Relaxed surfaces of BiAlS2 (P2/c)

Miller indices refer to the conventional cell with roughly a = 8.5 Å, b = 3.6 Å, c = 6.1 Å, beta = 104.0°. A slab's termination, or an adsorbate's site, needn't be the most stable one. Unless it was free, the lattice is the bulk crystal's, which may come from another functional.

A (001) slab (6 Al, 6 Bi and 12 S atoms), relaxed in r2SCAN:
24
Lattice="3.515 0 0 0 8.4282 0 0 0 30.7155" pbc="T T F"
S 2.706 3.808 7.21
Bi 2.83 1.252 7.97
Al 0.918 5.044 8.187
S 2.657 6.665 8.55
S 0.873 4.411 10.384
Bi 0.57 1.696 10.893
Al 2.642 5.981 10.894
S 0.862 7.459 11.549
S 2.64 5.248 13.223
Bi 2.767 2.543 13.902
Al 0.874 6.737 13.886
S 2.642 8.247 14.531
S 0.873 5.983 16.184
Bi 0.748 3.259 16.813
Al 2.641 7.493 16.83
S 0.875 0.554 17.492
S 2.653 6.771 19.167
Bi 2.945 4.106 19.823
Al 0.874 8.25 19.822
S 2.642 1.391 20.331
S 0.858 7.566 22.166
Al 2.597 0.758 22.529
Bi 0.685 4.55 22.745
S 0.809 1.994 23.506

A (101) slab (6 Al, 6 Bi and 12 S atoms), relaxed in r2SCAN:
24
Lattice="3.515 0 0 0 11.5335 0 0 0 25.7085" pbc="T T F"
S 2.698 1.117 7.196
S 2.835 9.484 7.46
Bi 0.626 5.332 7.622
Al 0.995 11.101 7.707
S 0.868 3.451 9.36
Bi 3.008 7.683 9.447
Al 2.684 1.719 9.473
S 0.933 0.158 9.939
S 2.64 5.615 11.554
Al 0.877 4.016 11.804
S 2.653 2.357 11.866
Bi 0.782 9.654 11.93
Bi 2.733 0.385 13.779
S 0.862 7.682 13.842
Al 2.638 6.023 13.904
S 0.875 4.424 14.154
S 2.582 9.881 15.769
Al 0.831 8.32 16.236
Bi 0.507 2.356 16.262
S 2.647 6.588 16.348
Al 2.52 10.472 18.001
Bi 2.889 4.707 18.087
S 0.68 0.555 18.248
S 0.817 8.922 18.512
